Relaxed crystal structures

ErRh4B4 (P42/nmc), relaxed in PBE:
{"group": "P4_2/nmc", "origin": 2, "cell": {"a": 5.319, "c": 7.428}, "sites": [["Er", "2a", 0.75, 0.25, 0.75], ["Rh", "8g", 0.25, 0.5015, 0.6041], ["B", "8g", 0.25, 0.0808, 0.8988]]}

ErRh2Si2 (I4/mmm), relaxed in PBE:
{"group": "I4/mmm", "cell": {"a": 4.046, "c": 9.942}, "sites": [["Er", "2a", 0, 0, 0], ["Rh", "4d", 0, 0.5, 0.25], ["Si", "4e", 0, 0, 0.3789]]}

ErRh2Ge2 (I4/mmm), relaxed in PBE:
{"group": "I4/mmm", "cell": {"a": 4.122, "c": 10.331}, "sites": [["Er", "2a", 0, 0, 0], ["Rh", "4d", 0, 0.5, 0.25], ["Ge", "4e", 0, 0, 0.379]]}

ErRhGa (Pnma), relaxed in PBE:
{"group": "Pnma", "cell": {"a": 6.767, "b": 4.272, "c": 7.789}, "sites": [["Er", "4c", 0.0288, 0.25, 0.6864], ["Rh", "4c", 0.2658, 0.25, 0.3866], ["Ga", "4c", 0.1521, 0.25, 0.067]]}

ErRhPb (P-62m), relaxed in PBE:
{"group": "P-62m", "cell": {"a": 7.782, "c": 3.74}, "sites": [["Er", "3f", 0.5988, 0, 0], ["Pb", "3g", 0.269, 0, 0.5], ["Rh", "2d", "1/3", "2/3", 0.5], ["Rh", "1a", 0, 0, 0]]}

ErRh2In (Fm-3m), relaxed in PBE:
{"group": "Fm-3m", "cell": {"a": 6.608}, "sites": [["Er", "4a", 0, 0, 0], ["In", "4b", 0.5, 0.5, 0.5], ["Rh", "8c", 0.25, 0.25, 0.25]]}

ErRhZn (Pnma), relaxed in PBE:
{"group": "Pnma", "cell": {"a": 6.902, "b": 4.01, "c": 8.078}, "sites": [["Er", "4c", 0.04, 0.25, 0.6831], ["Rh", "4c", 0.2539, 0.25, 0.3758], ["Zn", "4c", 0.136, 0.25, 0.0636]]}

ErRhBe (Pnma), relaxed in PBE:
{"group": "Pnma", "cell": {"a": 6.772, "b": 4.14, "c": 7.051}, "sites": [["Er", "4c", 0.0051, 0.25, 0.6952], ["Rh", "4c", 0.3257, 0.25, 0.426], ["Be", "4c", 0.1819, 0.25, 0.0908]]}

ErRh2Cd (Fm-3m), relaxed in PBE:
{"group": "Fm-3m", "cell": {"a": 6.599}, "sites": [["Er", "4a", 0, 0, 0], ["Cd", "4b", 0.5, 0.5, 0.5], ["Rh", "8c", 0.25, 0.25, 0.25]]}

ErRhAl (Pnma), relaxed in PBE:
{"group": "Pnma", "cell": {"a": 6.819, "b": 4.181, "c": 7.948}, "sites": [["Er", "4c", 0.0368, 0.25, 0.6791], ["Rh", "4c", 0.2639, 0.25, 0.3782], ["Al", "4c", 0.1366, 0.25, 0.0602]]}

Er4Rh7In6 (Im-3m), relaxed in PBE:
{"group": "Im-3m", "cell": {"a": 8.76}, "sites": [["Er", "8c", 0.25, 0.25, 0.25], ["Rh", "12d", 0.25, 0, 0.5], ["Rh", "2a", 0, 0, 0], ["In", "12e", 0.312, 0, 0]]}
